Relaxed structures: monolayer ZrS2 on Rh(110)

The learned potential PET-MAD placed the sheet on the contact. DFT then relaxed the sheet and the contact's outer planes.

The sheet on a slab of the contact (Rh42S12Zr6), relaxed in r2SCAN+rVV10:
60
Lattice="3.6781 0 0 0 19.1121 0 0 0 25.6459" pbc="T T F"
Rh 1.839 1.365 7.029
Rh 1.839 4.095 7.029
Rh 1.839 6.826 7.029
Rh 1.839 9.556 7.029
Rh 1.839 12.286 7.029
Rh 1.839 15.017 7.029
Rh 1.839 17.747 7.029
Rh 0 0 8.246
Rh 0 2.73 8.246
Rh 0 5.461 8.246
Rh 0 8.191 8.246
Rh 0 10.921 8.246
Rh 0 13.652 8.246
Rh 0 16.382 8.246
Rh 1.839 1.365 9.599
Rh 1.839 4.095 9.599
Rh 1.839 6.826 9.599
Rh 1.839 9.556 9.599
Rh 1.839 12.286 9.599
Rh 1.839 15.017 9.599
Rh 1.839 17.747 9.599
Rh 0 0 10.987
Rh 0 2.73 10.987
Rh 0 5.461 10.987
Rh 0 8.191 10.987
Rh 0 10.921 10.987
Rh 0 13.652 10.987
Rh 0 16.382 10.987
Rh 1.839 1.357 12.252
Rh 1.839 4.102 12.254
Rh 1.839 6.845 12.259
Rh 1.839 9.544 12.303
Rh 1.839 12.302 12.311
Rh 1.839 15.011 12.3
Rh 1.839 17.761 12.298
Rh 0 5.512 13.546
Rh 0 2.716 13.601
Rh 0 10.908 13.561
Rh 0 16.393 13.552
Rh 3.678 0.048 13.779
Rh 0 8.116 13.768
Rh 0 13.645 13.822
S 1.838 0.56 15.207
S 3.676 4.158 15.262
S 1.839 7.96 15.26
S 1.838 13.874 15.46
S 3.677 10.594 15.782
S 3.677 16.648 15.773
Zr 3.677 6.385 16.445
Zr 1.837 2.94 16.453
Zr 3.677 12.782 16.943
Zr 3.677 18.916 16.896
Zr 1.838 9.618 17.318
Zr 1.838 15.845 17.353
S 1.838 5.274 17.812
S 3.676 2.097 18.005
S 3.677 8.241 18.345
S 1.838 11.792 18.503
S 1.838 18.081 18.495
S 3.677 14.704 18.673

The sheet on a slab of the contact (Rh49S12Zr6), relaxed in r2SCAN+rVV10:
67
Lattice="3.6781 0 0 0 19.1121 0 0 0 26.996" pbc="T T F"
Rh 0 0 7.023
Rh 0 2.73 7.023
Rh 0 5.461 7.023
Rh 0 8.191 7.023
Rh 0 10.921 7.023
Rh 0 13.652 7.023
Rh 0 16.382 7.023
Rh 1.839 1.365 8.264
Rh 1.839 4.095 8.264
Rh 1.839 6.826 8.264
Rh 1.839 9.556 8.264
Rh 1.839 12.286 8.264
Rh 1.839 15.017 8.264
Rh 1.839 17.747 8.264
Rh 0 0 9.598
Rh 0 2.73 9.598
Rh 0 5.461 9.598
Rh 0 8.191 9.598
Rh 0 10.921 9.598
Rh 0 13.652 9.598
Rh 0 16.382 9.598
Rh 1.839 1.365 10.978
Rh 1.839 4.095 10.978
Rh 1.839 6.826 10.978
Rh 1.839 9.556 10.978
Rh 1.839 12.286 10.978
Rh 1.839 15.017 10.978
Rh 1.839 17.747 10.978
Rh 0 0 12.302
Rh 0 2.73 12.302
Rh 0 5.461 12.302
Rh 0 8.191 12.302
Rh 0 10.921 12.302
Rh 0 13.652 12.302
Rh 0 16.382 12.302
Rh 1.839 9.537 13.609
Rh 1.839 12.285 13.604
Rh 1.839 15.04 13.615
Rh 1.839 1.404 13.669
Rh 1.839 4.078 13.651
Rh 1.839 6.871 13.668
Rh 1.839 17.72 13.651
Rh 0 5.48 14.905
Rh 0.001 10.911 14.938
Rh 0 13.684 14.933
Rh 0 19.107 14.912
Rh 0 2.726 15.238
Rh 3.677 8.244 15.209
Rh 0 16.301 15.16
S 1.837 8.904 16.594
S 1.839 16.178 16.606
S 3.674 12.293 16.659
S 1.838 2.998 16.789
S 3.677 5.802 17.105
S 3.677 18.813 17.124
Zr 3.677 14.588 17.709
Zr 1.835 11.277 18.062
Zr 3.676 8.041 18.249
Zr 3.677 1.892 18.276
Zr 1.837 4.98 18.68
Zr 1.838 17.837 18.667
S 1.838 13.563 19.208
S 3.675 10.29 19.511
S 3.677 16.455 19.662
S 1.838 0.909 19.838
S 1.837 7.197 19.839
S 3.677 3.827 19.989
